Relaxed structures from a DFT study of these cases:
- Ga in place of one Pd atom in the top plane of the Pd(111) surface
- Ga in place of one Pd atom 2.3 Å below the Pd(111) surface
- Ga in place of one Pd atom 4.5 Å below the Pd(111) surface

They can include metastable forms, forms that only their symmetry keeps from distorting, and reference structures, such as a clean host or a free molecule. Many lattices were held, and may come from another functional. Learned potentials proposed many of the starting structures, and made any amorphous part.

A slab (1 Ga and 53 Pd atoms), relaxed in rev-vdW-DF2 with the first 18 atoms held:
54
Lattice="8.2915 0 0 -4.1457 7.1806 0 0 0 24.8" pbc="T T F"
Pd 0 1.596 5.5
Pd 2.764 1.596 5.5
Pd 5.528 1.596 5.5
Pd -1.382 3.989 5.5
Pd 1.382 3.989 5.5
Pd 4.146 3.989 5.5
Pd -2.764 6.383 5.5
Pd 0 6.383 5.5
Pd 2.764 6.383 5.5
Pd 1.382 0.798 7.757
Pd 4.146 0.798 7.757
Pd 6.91 0.798 7.757
Pd 0 3.191 7.757
Pd 2.764 3.191 7.757
Pd 5.528 3.191 7.757
Pd -1.382 5.585 7.757
Pd 1.382 5.585 7.757
Pd 4.146 5.585 7.757
Pd 0 0 10.006
Pd 2.763 0.001 10.004
Pd 5.528 0.001 10.004
Pd 1.382 2.393 10.004
Pd 4.145 2.394 10.01
Pd 6.909 2.393 10.004
Pd 0 4.787 9.988
Pd 2.765 4.787 10.004
Pd 5.526 4.787 10.004
Pd -1.378 3.992 12.247
Pd 1.379 3.992 12.247
Pd 0 6.38 12.247
Pd 0 1.598 12.258
Pd 2.765 1.597 12.266
Pd 5.527 1.597 12.265
Pd 4.146 3.989 12.265
Pd -2.762 6.382 12.258
Pd 2.763 6.383 12.258
Pd 1.379 0.797 14.506
Pd 4.146 0.8 14.52
Pd 6.913 0.797 14.505
Pd 0 3.192 14.515
Pd 2.765 3.191 14.521
Pd 5.527 3.192 14.52
Pd -1.382 5.586 14.514
Pd 1.383 5.586 14.514
Pd 4.146 5.59 14.506
Ga 4.148 2.395 16.64
Pd 0 0.001 16.747
Pd 2.778 0.031 16.779
Pd 5.513 0.031 16.779
Pd 1.415 2.392 16.78
Pd 6.877 2.392 16.779
Pd -0.001 4.789 16.766
Pd 2.782 4.76 16.78
Pd 5.509 4.761 16.779

A slab (1 Ga and 53 Pd atoms), relaxed in rev-vdW-DF2 with the first 18 atoms held:
54
Lattice="8.2915 0 0 -4.1457 7.1806 0 0 0 24.8" pbc="T T F"
Pd 0 1.596 5.5
Pd 2.764 1.596 5.5
Pd 5.528 1.596 5.5
Pd -1.382 3.989 5.5
Pd 1.382 3.989 5.5
Pd 4.146 3.989 5.5
Pd -2.764 6.383 5.5
Pd 0 6.383 5.5
Pd 2.764 6.383 5.5
Pd 1.382 0.798 7.757
Pd 4.146 0.798 7.757
Pd 6.91 0.798 7.757
Pd 0 3.191 7.757
Pd 2.764 3.191 7.757
Pd 5.528 3.191 7.757
Pd -1.382 5.585 7.757
Pd 1.382 5.585 7.757
Pd 4.146 5.585 7.757
Pd 0 0.003 9.996
Pd 2.767 0.002 10.01
Pd 5.525 0.002 10.01
Pd -1.381 2.394 10.006
Pd 1.382 2.394 10.006
Pd 4.146 2.39 10.01
Pd -2.761 4.786 9.996
Pd 0.001 4.787 10.006
Pd 2.762 4.786 9.996
Pd 4.148 3.992 12.24
Pd -2.765 6.381 12.24
Pd 2.768 6.381 12.24
Pd 0.001 1.596 12.26
Pd 2.782 1.586 12.28
Pd 5.512 1.586 12.28
Pd -1.381 3.989 12.261
Pd 1.384 3.989 12.26
Pd 0.002 6.402 12.28
Pd 1.409 0.797 14.495
Pd 6.886 0.797 14.494
Pd 0.002 3.191 14.51
Pd 2.779 3.169 14.495
Pd 5.516 3.169 14.495
Pd -1.368 5.608 14.494
Pd 1.372 5.607 14.494
Pd 4.148 5.584 14.471
Ga 4.147 0.798 14.561
Pd 2.782 0.009 16.734
Pd 5.514 0.009 16.734
Pd 4.148 2.374 16.735
Pd -2.762 4.786 16.731
Pd 2.766 4.786 16.731
Pd -4.144 7.18 16.731
Pd -1.376 2.396 16.769
Pd 1.38 2.396 16.769
Pd 0.002 4.783 16.769

A slab (1 Ga and 53 Pd atoms), relaxed in rev-vdW-DF2 with the first 18 atoms held:
54
Lattice="8.2915 0 0 -4.1457 7.1806 0 0 0 24.8" pbc="T T F"
Pd 0 1.596 5.5
Pd 2.764 1.596 5.5
Pd 5.528 1.596 5.5
Pd -1.382 3.989 5.5
Pd 1.382 3.989 5.5
Pd 4.146 3.989 5.5
Pd -2.764 6.383 5.5
Pd 0 6.383 5.5
Pd 2.764 6.383 5.5
Pd 1.382 0.798 7.757
Pd 4.146 0.798 7.757
Pd 6.91 0.798 7.757
Pd 0 3.191 7.757
Pd 2.764 3.191 7.757
Pd 5.528 3.191 7.757
Pd -1.382 5.585 7.757
Pd 1.382 5.585 7.757
Pd 4.146 5.585 7.757
Pd -1.383 2.394 10.009
Pd 1.383 2.395 10.01
Pd 4.146 2.396 9.994
Pd 0 4.802 10.021
Pd 2.765 4.787 9.994
Pd 5.527 4.787 9.994
Pd -4.146 7.18 10.009
Pd -1.369 7.174 10.021
Pd 1.369 7.173 10.021
Pd 2.775 1.577 12.25
Pd 5.518 1.576 12.25
Pd 4.147 3.991 12.236
Pd 2.741 6.386 12.25
Pd 0.001 1.597 12.258
Pd -1.368 4.01 12.25
Pd 1.37 4.011 12.25
Pd -2.739 6.386 12.25
Ga 0.001 6.384 12.253
Pd 1.379 0.803 14.504
Pd 4.147 0.786 14.468
Pd 6.916 0.803 14.504
Pd 0.002 3.188 14.504
Pd 2.766 3.194 14.484
Pd 5.529 3.194 14.485
Pd -1.368 5.594 14.469
Pd 1.371 5.594 14.469
Pd 4.148 5.587 14.484
Pd 2.77 0.001 16.743
Pd 5.526 0.001 16.742
Pd 0.003 4.793 16.743
Pd 0.002 0 16.762
Pd -1.382 2.398 16.762
Pd 1.387 2.397 16.762
Pd 4.148 2.403 16.752
Pd 2.772 4.786 16.752
Pd 5.525 4.787 16.753
